Relaxed structures from a DFT study of Si at the coincidence interface of Rh(111) with Ta-terminated WC-type TaN(0001)

They can include metastable forms and reference structures, such as a clean host or a free molecule. Learned potentials proposed many of the starting structures, and made any amorphous part.

A periodic cell (N39Rh95SiTa52), relaxed in r2SCAN with the first 42 atoms held:
187
Lattice="10.7495 0 0 -5.3747 9.3093 0 -5.3747 3.1031 24.1894" pbc="T T T"
Rh 2.995 0.157 0.047
Rh 0.379 0.377 0.047
Rh -3.879 7.311 0.047
N 0.799 2.875 20.367
N 3.673 3.554 20.371
N -4.192 4.278 20.402
N -1.276 5.026 20.371
N 1.623 5.718 20.35
N -6.252 6.426 20.367
N -3.349 7.147 20.393
N -0.427 7.853 20.367
N 2.473 8.575 20.371
N -5.403 9.31 20.393
N -2.502 10.007 20.393
N 0.404 10.711 20.402
N -7.465 11.475 20.402
Ta 0.372 4.586 21.834
Ta 3.23 5.201 21.834
Ta 1.268 7.368 21.834
Ta -3.751 8.821 21.839
Ta 5.277 3.033 21.867
Ta -2.529 3.896 21.867
Ta -4.65 5.93 21.858
Ta -1.665 6.715 21.858
Ta -6.618 8.068 21.858
Ta -0.798 9.489 21.858
Ta -8.628 10.225 21.867
Ta -5.806 11.045 21.858
Ta -2.97 11.681 21.858
Rh 0.361 3.271 24.041
Rh 3.103 3.512 24.026
Rh -1.027 5.54 24.026
Rh 1.623 5.718 23.971
Rh -6.376 5.848 24.041
Rh 0.135 8.035 24.041
Rh -7.955 8.103 24.026
Rh -5.049 8.054 24.039
Rh -2.438 8.081 24.039
Rh -3.767 10.329 24.039
Rh -3.614 5.725 24.094
Rh -6.501 10.251 24.094
Rh -1.139 10.488 24.094
Rh 5.685 1.824 2.132
Rh 8.35 1.881 2.137
Rh 4.309 4.129 2.134
Rh -1.097 4.201 2.136
Rh 1.639 4.171 2.122
Rh 6.964 4.161 2.135
Rh 0.277 6.49 2.12
Rh 2.966 6.51 2.122
Rh 1.668 8.844 2.131
Rh 3.006 1.803 2.168
Rh 0.293 1.897 2.18
Rh -2.462 6.493 2.169
Rh 5.602 6.478 2.179
Rh -3.748 8.826 2.244
Rh -1.015 8.792 2.18
Rh 4.334 8.877 2.17
Rh -1.054 1.089 4.349
Rh 4.326 1.058 4.346
Rh 7.021 1.071 4.312
Rh -2.405 3.415 4.327
Rh 0.288 3.423 4.338
Rh 2.963 3.398 4.339
Rh 5.644 3.391 4.329
Rh -1.056 5.728 4.327
Rh 1.626 5.728 4.325
Rh 4.292 5.72 4.34
Rh 0.303 8.041 4.335
Rh 2.973 8.049 4.339
Rh 1.624 1.089 4.365
Rh -3.763 5.727 4.351
Rh -2.392 8.049 4.377
Rh -5.099 8.053 4.38
Rh -1.065 2.619 6.521
Rh 1.609 2.633 6.542
Rh 4.296 2.647 6.514
Rh 7.002 2.622 6.488
Rh -2.377 4.964 6.511
Rh 0.289 4.956 6.541
Rh 5.667 4.954 6.522
Rh -3.733 7.279 6.542
Rh -1.031 7.299 6.549
Rh 1.633 7.273 6.548
Rh -5.092 9.602 6.54
Rh 0.276 9.61 6.517
Rh 2.96 9.59 6.513
Rh 2.959 4.958 6.556
Rh 4.311 7.264 6.551
Rh -2.383 9.611 6.564
Rh 0.26 1.804 8.735
Rh 8.316 1.794 8.66
Rh 2.941 1.869 8.722
Rh 5.593 1.869 8.666
Rh -3.69 4.197 8.662
Rh -1.033 4.157 8.705
Rh 4.326 4.217 8.716
Rh -5.027 6.513 8.741
Rh -2.343 6.56 8.716
Rh -3.712 8.837 8.727
Rh 1.527 8.824 8.723
Rh 4.321 8.798 8.719
Si -1.078 8.886 8.681
Rh 1.631 4.178 8.769
Rh 0.284 6.495 8.76
Rh 2.971 6.522 8.77
Rh -2.36 3.314 10.808
Rh 5.736 3.526 10.834
Rh 1.504 10.425 10.838
Rh 0.351 3.335 11.011
Rh 3.067 3.546 11.041
Rh -0.985 5.609 11.027
Rh -3.596 5.726 10.969
Rh 4.343 5.85 11.021
Rh -5.052 8.042 11.019
Rh -2.388 8.137 11.012
Rh 0.175 8.07 10.984
Rh 2.806 8.085 11.029
Rh -6.539 10.285 10.959
Rh -3.789 10.379 11.021
Rh -1.107 10.549 10.971
Rh 1.633 5.74 11.117
Ta -0.433 1.727 13.202
Ta 2.407 2.368 13.209
Ta 5.276 3.024 13.195
Ta -2.538 3.883 13.194
Ta 0.365 4.583 13.241
Ta 3.23 5.198 13.244
Ta -4.65 5.918 13.204
Ta -1.68 6.704 13.209
Ta 1.261 7.373 13.232
Ta 4.129 8.065 13.206
Ta -3.755 8.813 13.203
Ta -0.807 9.483 13.203
Ta 2.118 10.22 13.2
N -2.09 2.158 14.665
N 0.798 2.871 14.697
N 3.673 3.553 14.697
N -4.194 4.277 14.666
N -1.28 5.02 14.694
N 1.619 5.718 14.717
N 4.496 6.425 14.699
N -3.354 7.144 14.666
N -0.435 7.85 14.697
N 2.468 8.57 14.695
N -5.404 9.306 14.664
N -2.505 10.002 14.664
N 0.396 10.703 14.665
Ta 2.45 2.368 16.094
Ta 5.341 3.08 16.089
Ta -2.521 3.81 16.088
Ta 0.377 4.526 16.105
Ta 3.273 5.233 16.106
Ta -4.59 5.95 16.092
Ta -1.693 6.671 16.094
Ta 1.212 7.388 16.103
Ta -6.644 8.107 16.093
Ta -3.754 8.819 16.086
Ta -0.853 9.528 16.091
Ta 2.042 10.254 16.089
Ta -5.819 10.976 16.091
N 0.795 2.851 17.532
N 3.692 3.557 17.533
N -4.172 4.28 17.532
N -1.284 5.003 17.532
N 1.621 5.717 17.534
N -6.233 6.433 17.533
N -3.346 7.148 17.53
N -0.447 7.864 17.532
N 2.457 8.589 17.532
N -5.404 9.303 17.53
N -2.509 10.008 17.53
N 0.388 10.725 17.532
N -7.474 11.452 17.532
Ta 5.343 3.082 18.977
Ta -2.52 3.813 18.977
Ta 0.378 4.528 18.963
Ta 3.274 5.234 18.963
Ta -4.588 5.952 18.972
Ta -1.691 6.673 18.97
Ta 1.215 7.389 18.963
Ta -6.642 8.109 18.97
Ta -3.752 8.82 18.97
Ta -0.851 9.53 18.972
Ta -8.705 10.257 18.977
Ta -5.818 10.978 18.971
Ta -2.923 11.678 18.97

A periodic cell (N39Rh95SiTa52), relaxed in r2SCAN with the first 42 atoms held:
187
Lattice="10.7495 0 0 -5.3747 9.3093 0 -5.3747 3.1031 24.1894" pbc="T T T"
Rh 2.995 0.157 0.047
Rh 0.379 0.377 0.047
Rh -3.879 7.311 0.047
N 0.799 2.875 20.367
N 3.673 3.554 20.371
N -4.192 4.278 20.402
N -1.276 5.026 20.371
N 1.623 5.718 20.35
N -6.252 6.426 20.367
N -3.349 7.147 20.393
N -0.427 7.853 20.367
N 2.473 8.575 20.371
N -5.403 9.31 20.393
N -2.502 10.007 20.393
N 0.404 10.711 20.402
N -7.465 11.475 20.402
Ta 0.372 4.586 21.834
Ta 3.23 5.201 21.834
Ta 1.268 7.368 21.834
Ta -3.751 8.821 21.839
Ta 5.277 3.033 21.867
Ta -2.529 3.896 21.867
Ta -4.65 5.93 21.858
Ta -1.665 6.715 21.858
Ta -6.618 8.068 21.858
Ta -0.798 9.489 21.858
Ta -8.628 10.225 21.867
Ta -5.806 11.045 21.858
Ta -2.97 11.681 21.858
Rh 0.361 3.271 24.041
Rh 3.103 3.512 24.026
Rh -1.027 5.54 24.026
Rh 1.623 5.718 23.971
Rh -6.376 5.848 24.041
Rh 0.135 8.035 24.041
Rh -7.955 8.103 24.026
Rh -5.049 8.054 24.039
Rh -2.438 8.081 24.039
Rh -3.767 10.329 24.039
Rh -3.614 5.725 24.094
Rh -6.501 10.251 24.094
Rh -1.139 10.488 24.094
Rh 5.682 1.815 2.133
Rh 8.343 1.877 2.134
Rh 4.304 4.121 2.133
Rh -1.102 4.193 2.132
Rh 1.634 4.164 2.12
Rh 6.962 4.151 2.133
Rh 0.272 6.484 2.125
Rh 2.961 6.503 2.122
Rh 1.663 8.84 2.13
Rh 3.002 1.796 2.169
Rh 0.283 1.898 2.181
Rh -2.465 6.483 2.169
Rh 5.6 6.469 2.178
Rh -3.749 8.817 2.248
Rh -1.019 8.785 2.176
Rh 4.327 8.869 2.175
Rh 4.317 1.047 4.346
Rh -1.062 1.081 4.347
Rh 7.007 1.054 4.327
Rh -2.41 3.408 4.329
Rh 0.279 3.411 4.33
Rh 2.953 3.39 4.34
Rh 5.638 3.382 4.327
Rh -1.059 5.727 4.34
Rh 1.618 5.717 4.324
Rh 4.282 5.708 4.339
Rh 0.297 8.028 4.336
Rh 2.97 8.041 4.328
Rh 1.618 1.074 4.375
Rh -3.77 5.716 4.351
Rh -5.11 8.04 4.378
Rh -2.408 8.039 4.367
Rh -1.072 2.609 6.515
Rh 1.588 2.631 6.542
Rh 4.282 2.628 6.516
Rh 6.996 2.613 6.492
Rh -2.387 4.95 6.514
Rh 2.95 4.942 6.549
Rh 5.653 4.945 6.52
Rh 4.295 7.246 6.542
Rh -3.739 7.266 6.543
Rh -5.116 9.585 6.546
Rh -2.425 9.604 6.532
Rh 0.271 9.604 6.513
Rh 2.954 9.563 6.513
Rh 0.283 4.964 6.57
Rh -1.034 7.277 6.555
Rh 1.606 7.256 6.556
Rh 0.239 1.794 8.733
Rh 8.309 1.77 8.664
Rh 2.92 1.854 8.716
Rh 5.609 1.882 8.66
Rh -1.038 4.143 8.718
Rh -3.696 4.183 8.66
Rh 4.311 4.209 8.714
Rh -2.32 6.515 8.723
Rh 5.702 6.49 8.734
Rh -3.759 8.812 8.721
Rh 1.542 8.772 8.723
Rh 4.292 8.766 8.714
Rh -1.108 8.882 8.731
Rh 1.609 4.172 8.771
Si 0.273 6.468 8.767
Rh 2.918 6.489 8.77
Rh -2.38 3.268 10.826
Rh 5.722 3.481 10.815
Rh 1.486 10.378 10.833
Rh 0.344 3.303 11.035
Rh 3.058 3.519 11.032
Rh -1.005 5.548 11.04
Rh -3.602 5.681 10.968
Rh 4.343 5.813 11.019
Rh -5.062 8.012 11.006
Rh 0.163 8.009 10.98
Rh -2.408 8.083 11.019
Rh 2.794 8.056 11.041
Rh -6.546 10.255 10.961
Rh -3.795 10.35 11.006
Rh -1.119 10.513 10.962
Rh 1.628 5.71 11.113
Ta -0.434 1.727 13.204
Ta 2.407 2.365 13.206
Ta 5.288 3.034 13.194
Ta -2.526 3.893 13.195
Ta 0.368 4.584 13.248
Ta 3.23 5.194 13.241
Ta -4.646 5.925 13.201
Ta -1.666 6.721 13.208
Ta 1.266 7.37 13.239
Ta -6.615 8.069 13.206
Ta -3.751 8.821 13.203
Ta -0.791 9.49 13.196
Ta 2.122 10.229 13.199
N -2.085 2.163 14.667
N 0.802 2.872 14.698
N 3.676 3.552 14.694
N -4.189 4.282 14.664
N -1.274 5.024 14.697
N 1.623 5.719 14.72
N 4.499 6.426 14.696
N -3.348 7.147 14.663
N -0.427 7.854 14.697
N 2.473 8.576 14.695
N -5.4 9.308 14.664
N -2.501 10.004 14.662
N 0.403 10.709 14.663
Ta 2.454 2.369 16.093
Ta 5.345 3.083 16.087
Ta -2.517 3.813 16.089
Ta 0.38 4.528 16.107
Ta 3.276 5.235 16.105
Ta -4.586 5.953 16.091
Ta -1.69 6.674 16.094
Ta 1.216 7.391 16.105
Ta -6.641 8.109 16.093
Ta -3.75 8.82 16.085
Ta -0.849 9.531 16.09
Ta 2.046 10.257 16.089
Ta -5.815 10.978 16.092
N 0.798 2.852 17.533
N 3.695 3.558 17.532
N -4.17 4.282 17.532
N -1.282 5.005 17.533
N 1.624 5.718 17.535
N -6.231 6.434 17.532
N -3.344 7.149 17.53
N -0.444 7.867 17.532
N 2.459 8.591 17.533
N -5.401 9.304 17.53
N -2.506 10.009 17.529
N 0.39 10.727 17.532
N -7.472 11.454 17.532
Ta 5.344 3.083 18.976
Ta -2.519 3.814 18.977
Ta 0.379 4.529 18.964
Ta 3.276 5.235 18.963
Ta -4.587 5.953 18.971
Ta -1.69 6.674 18.97
Ta 1.216 7.391 18.963
Ta -6.641 8.11 18.97
Ta -3.751 8.821 18.97
Ta -0.85 9.531 18.971
Ta -8.704 10.258 18.977
Ta -5.817 10.978 18.972
Ta -2.922 11.679 18.97

A slab (N39Rh96SiTa52, net moment 3.3 μB), relaxed in r2SCAN with the first 42 atoms held:
188
Lattice="10.7495 0 0 -5.3747 9.3093 0 0 0 34.85" pbc="T T F"
N 0.803 2.876 13.643
N 3.677 3.555 13.647
N -1.272 5.027 13.647
N 1.627 5.719 13.626
N 4.501 6.427 13.643
N -0.423 7.855 13.643
N 2.477 8.576 13.647
N 10.725 0.002 13.669
N 2.876 0.699 13.669
N 5.783 1.403 13.678
N 8.663 2.167 13.678
N 6.561 4.279 13.678
N -3.345 7.148 13.669
Ta 4.581 0.181 15.133
Ta 7.5 0.917 15.143
Ta -0.427 1.738 15.133
Ta 2.408 2.373 15.134
Ta 5.281 3.034 15.143
Ta 8.224 3.897 15.143
Ta 0.376 4.587 15.11
Ta 3.234 5.202 15.11
Ta 6.103 5.931 15.133
Ta -1.661 6.716 15.134
Ta 1.272 7.369 15.11
Ta 4.135 8.069 15.134
Ta -3.747 8.822 15.115
Rh 1.627 5.719 17.247
Rh 1.612 1.021 17.314
Rh 0.365 3.272 17.317
Rh 3.107 3.513 17.302
Rh -1.023 5.542 17.302
Rh 4.377 5.85 17.317
Rh 0.139 8.036 17.317
Rh -2.434 8.082 17.314
Rh 2.798 8.104 17.302
Rh 5.704 8.055 17.314
Rh 9.627 0.943 17.37
Rh 4.24 1.18 17.37
Rh 7.139 5.726 17.37
Rh 6.875 1.106 17.512
Rh 8.373 3.261 17.512
Rh 5.757 3.482 17.512
Si -2.92 5.48 4.62
Ta 4.532 0.24 6.509
Ta 7.424 0.935 6.505
Ta -0.437 1.647 6.509
Ta 2.455 2.377 6.508
Ta 5.325 3.073 6.508
Ta 8.257 3.754 6.488
Ta 0.415 4.515 6.503
Ta 3.268 5.246 6.505
Ta 6.12 5.972 6.487
Ta -1.641 6.715 6.486
Ta 1.219 7.404 6.501
Ta 4.095 8.104 6.503
Ta -3.753 8.852 6.507
N -1.262 5.002 7.947
N -3.337 7.158 7.949
N 2.862 0.708 7.971
N 5.755 1.42 7.972
N 8.661 2.117 7.971
N 0.806 2.858 7.968
N 3.696 3.563 7.969
N 6.583 4.282 7.95
N 1.633 5.714 7.965
N 4.5 6.442 7.967
N -0.424 7.883 7.967
N 2.455 8.585 7.971
N 5.351 9.308 7.971
Ta 4.521 0.229 9.375
Ta 7.416 0.946 9.375
Ta -0.438 1.664 9.375
Ta 2.455 2.376 9.375
Ta 5.349 3.092 9.372
Ta 8.24 3.811 9.364
Ta 0.386 4.527 9.364
Ta 3.281 5.239 9.368
Ta 6.174 5.957 9.362
Ta -1.682 6.674 9.36
Ta 1.216 7.391 9.367
Ta 4.109 8.108 9.371
Ta -3.748 8.822 9.371
N 2.869 0.704 10.812
N 5.765 1.422 10.812
N 8.655 2.144 10.811
N 0.8 2.856 10.806
N 3.697 3.565 10.806
N 6.587 4.286 10.807
N -1.274 5.005 10.799
N 1.627 5.719 10.796
N 4.522 6.435 10.802
N -3.337 7.149 10.805
N -0.441 7.866 10.802
N 2.458 8.588 10.804
N 5.35 9.303 10.81
Ta 2.456 2.373 12.248
Ta 0.383 4.53 12.236
Ta 3.279 5.237 12.237
Ta 6.168 5.955 12.248
Ta -1.685 6.675 12.244
Ta 1.219 7.39 12.237
Ta 4.111 8.11 12.248
Ta 4.528 0.224 12.252
Ta 7.423 0.949 12.257
Ta -0.439 1.67 12.252
Ta 5.348 3.086 12.256
Ta 8.236 3.815 12.253
Ta -3.748 8.822 12.251
Rh 0.277 0.277 19.592
Rh 2.966 0.302 19.591
Rh 5.604 0.266 19.641
Rh 8.291 0.278 19.634
Rh -1.01 2.58 19.64
Rh 1.669 2.636 19.6
Rh 4.334 2.671 19.633
Rh -2.364 4.9 19.634
Rh 0.315 4.92 19.601
Rh 2.977 4.982 19.601
Rh 5.668 5.005 19.64
Rh -1.061 7.226 19.601
Rh -3.731 7.271 19.591
Rh 1.593 7.257 19.601
Rh 4.278 7.297 19.6
Rh 7.003 2.617 19.703
Rh 0.304 1.827 21.802
Rh 2.98 1.844 21.803
Rh 5.649 1.843 21.83
Rh 8.351 1.83 21.829
Rh -1.04 4.148 21.812
Rh 1.645 4.165 21.799
Rh 4.326 4.193 21.812
Rh 7.012 4.177 21.83
Rh -2.402 6.488 21.803
Rh 0.276 6.484 21.799
Rh 2.967 6.51 21.799
Rh 5.663 6.519 21.802
Rh -3.745 8.823 21.791
Rh -1.08 8.814 21.803
Rh 1.603 8.818 21.812
Rh 4.31 8.826 21.802
Rh 1.635 1.064 24.012
Rh 4.314 1.058 24.011
Rh 7.004 1.061 24.013
Rh 9.702 1.064 24.01
Rh 0.296 3.392 24.007
Rh 2.977 3.394 24.005
Rh 5.66 3.397 24.013
Rh 8.355 3.393 24.013
Rh -1.055 5.718 24.005
Rh 1.631 5.72 23.997
Rh 4.315 5.727 24.007
Rh 7.003 5.728 24.011
Rh -2.402 8.045 24.012
Rh 0.283 8.041 24.007
Rh 2.972 8.048 24.005
Rh 5.662 8.051 24.012
Rh 0.288 0.29 26.194
Rh 2.973 0.288 26.194
Rh 5.66 0.288 26.188
Rh 8.35 0.29 26.187
Rh -1.055 2.617 26.187
Rh 1.633 2.616 26.19
Rh 4.317 2.616 26.187
Rh 7.005 2.617 26.187
Rh -2.402 4.946 26.187
Rh 0.287 4.944 26.187
Rh 2.973 4.945 26.186
Rh 5.66 4.946 26.188
Rh -3.747 7.273 26.194
Rh -1.06 7.27 26.19
Rh 1.628 7.271 26.187
Rh 4.316 7.275 26.189
Rh 0.292 1.843 28.344
Rh 2.981 1.84 28.345
Rh 5.666 1.84 28.342
Rh 8.353 1.842 28.342
Rh -1.053 4.168 28.341
Rh 1.636 4.169 28.34
Rh 4.322 4.169 28.341
Rh 7.008 4.169 28.342
Rh -2.399 6.495 28.345
Rh 0.29 6.494 28.34
Rh 2.977 6.497 28.34
Rh 5.663 6.496 28.345
Rh -3.741 8.824 28.349
Rh -1.052 8.821 28.345
Rh 1.633 8.823 28.341
Rh 4.321 8.826 28.345

A slab (N39Rh96SiTa52, net moment 3.3 μB), relaxed in r2SCAN with the first 42 atoms held:
188
Lattice="10.7495 0 0 -5.3747 9.3093 0 0 0 34.85" pbc="T T F"
N 0.803 2.876 13.643
N 3.677 3.555 13.647
N -1.272 5.027 13.647
N 1.627 5.719 13.626
N 4.501 6.427 13.643
N -0.423 7.855 13.643
N 2.477 8.576 13.647
N 10.725 0.002 13.669
N 2.876 0.699 13.669
N 5.783 1.403 13.678
N 8.663 2.167 13.678
N 6.561 4.279 13.678
N -3.345 7.148 13.669
Ta 4.581 0.181 15.133
Ta 7.5 0.917 15.143
Ta -0.427 1.738 15.133
Ta 2.408 2.373 15.134
Ta 5.281 3.034 15.143
Ta 8.224 3.897 15.143
Ta 0.376 4.587 15.11
Ta 3.234 5.202 15.11
Ta 6.103 5.931 15.133
Ta -1.661 6.716 15.134
Ta 1.272 7.369 15.11
Ta 4.135 8.069 15.134
Ta -3.747 8.822 15.115
Rh 1.627 5.719 17.247
Rh 1.612 1.021 17.314
Rh 0.365 3.272 17.317
Rh 3.107 3.513 17.302
Rh -1.023 5.542 17.302
Rh 4.377 5.85 17.317
Rh 0.139 8.036 17.317
Rh -2.434 8.082 17.314
Rh 2.798 8.104 17.302
Rh 5.704 8.055 17.314
Rh 9.627 0.943 17.37
Rh 4.24 1.18 17.37
Rh 7.139 5.726 17.37
Rh 6.875 1.106 17.512
Rh 8.373 3.261 17.512
Rh 5.757 3.482 17.512
Si 4.109 1.903 4.62
Ta 4.537 0.174 6.487
Ta 7.444 0.935 6.508
Ta -0.455 1.665 6.509
Ta 2.399 2.391 6.486
Ta 5.389 3.135 6.489
Ta 8.248 3.823 6.505
Ta 0.373 4.522 6.501
Ta 3.277 5.271 6.503
Ta 6.186 5.968 6.509
Ta -1.672 6.664 6.503
Ta 1.217 7.377 6.505
Ta 4.108 8.107 6.508
Ta -3.771 8.803 6.507
N 2.863 0.7 7.949
N 3.693 3.576 7.947
N 5.769 1.421 7.95
N 8.661 2.134 7.972
N 0.778 2.861 7.967
N 6.605 4.302 7.971
N -1.269 5.003 7.971
N 1.629 5.727 7.965
N 4.516 6.439 7.968
N -3.343 7.15 7.971
N -0.436 7.846 7.967
N 2.461 8.589 7.969
N 5.349 9.294 7.971
Ta 4.522 0.229 9.362
Ta 7.417 0.947 9.372
Ta -0.439 1.661 9.375
Ta 2.455 2.376 9.36
Ta 5.348 3.092 9.364
Ta 8.242 3.81 9.375
Ta 0.386 4.527 9.367
Ta 3.281 5.241 9.364
Ta 6.173 5.958 9.375
Ta -1.682 6.674 9.371
Ta 1.216 7.392 9.369
Ta 4.109 8.107 9.375
Ta -3.747 8.822 9.371
N 2.871 0.706 10.805
N 5.763 1.422 10.806
N 8.655 2.142 10.812
N 0.802 2.855 10.802
N 3.696 3.563 10.799
N 6.584 4.284 10.811
N -1.272 5.005 10.804
N 1.628 5.719 10.796
N 4.521 6.435 10.806
N -3.337 7.151 10.81
N -0.44 7.869 10.803
N 2.458 8.588 10.806
N 5.35 9.303 10.812
Ta 4.528 0.224 12.248
Ta 2.456 2.373 12.244
Ta 0.384 4.53 12.236
Ta 3.279 5.237 12.236
Ta -1.685 6.675 12.248
Ta 1.219 7.391 12.237
Ta 4.111 8.11 12.248
Ta 7.422 0.948 12.256
Ta -0.438 1.67 12.252
Ta 5.347 3.086 12.253
Ta 8.236 3.814 12.257
Ta 6.167 5.954 12.252
Ta -3.747 8.823 12.251
Rh 0.277 0.277 19.592
Rh 2.966 0.302 19.591
Rh 5.604 0.266 19.641
Rh 8.291 0.278 19.634
Rh -1.01 2.58 19.64
Rh 1.669 2.636 19.6
Rh 4.334 2.671 19.634
Rh -2.364 4.901 19.634
Rh 0.315 4.92 19.601
Rh 2.977 4.982 19.601
Rh 5.668 5.005 19.64
Rh -1.061 7.226 19.601
Rh -3.731 7.271 19.592
Rh 1.593 7.257 19.601
Rh 4.278 7.297 19.6
Rh 7.003 2.617 19.703
Rh 0.304 1.827 21.802
Rh 2.98 1.844 21.803
Rh 5.649 1.843 21.83
Rh 8.352 1.83 21.829
Rh -1.04 4.148 21.812
Rh 1.645 4.165 21.799
Rh 4.326 4.193 21.812
Rh 7.012 4.177 21.83
Rh -2.402 6.488 21.803
Rh 0.276 6.484 21.799
Rh 2.968 6.51 21.799
Rh 5.663 6.519 21.802
Rh -3.745 8.823 21.792
Rh -1.08 8.814 21.803
Rh 1.603 8.818 21.812
Rh 4.31 8.826 21.803
Rh 1.636 1.064 24.012
Rh 4.314 1.058 24.011
Rh 7.004 1.061 24.013
Rh 9.703 1.064 24.01
Rh 0.297 3.392 24.007
Rh 2.978 3.394 24.005
Rh 5.66 3.397 24.013
Rh 8.355 3.393 24.013
Rh -1.055 5.718 24.005
Rh 1.631 5.72 23.998
Rh 4.315 5.727 24.007
Rh 7.003 5.728 24.011
Rh -2.402 8.045 24.012
Rh 0.283 8.041 24.007
Rh 2.973 8.048 24.005
Rh 5.662 8.051 24.012
Rh 0.288 0.29 26.194
Rh 2.973 0.288 26.194
Rh 5.66 0.288 26.188
Rh 8.35 0.29 26.187
Rh -1.055 2.617 26.187
Rh 1.633 2.616 26.19
Rh 4.317 2.616 26.187
Rh 7.005 2.618 26.187
Rh -2.402 4.946 26.187
Rh 0.287 4.944 26.187
Rh 2.974 4.946 26.187
Rh 5.66 4.946 26.188
Rh -3.746 7.273 26.194
Rh -1.06 7.27 26.19
Rh 1.629 7.271 26.187
Rh 4.317 7.275 26.189
Rh 0.292 1.843 28.344
Rh 2.981 1.841 28.346
Rh 5.666 1.84 28.342
Rh 8.353 1.842 28.342
Rh -1.053 4.168 28.341
Rh 1.636 4.169 28.341
Rh 4.322 4.169 28.341
Rh 7.008 4.169 28.342
Rh -2.399 6.495 28.345
Rh 0.29 6.495 28.341
Rh 2.977 6.497 28.341
Rh 5.663 6.497 28.345
Rh -3.741 8.824 28.35
Rh -1.052 8.821 28.345
Rh 1.633 8.823 28.341
Rh 4.321 8.826 28.345
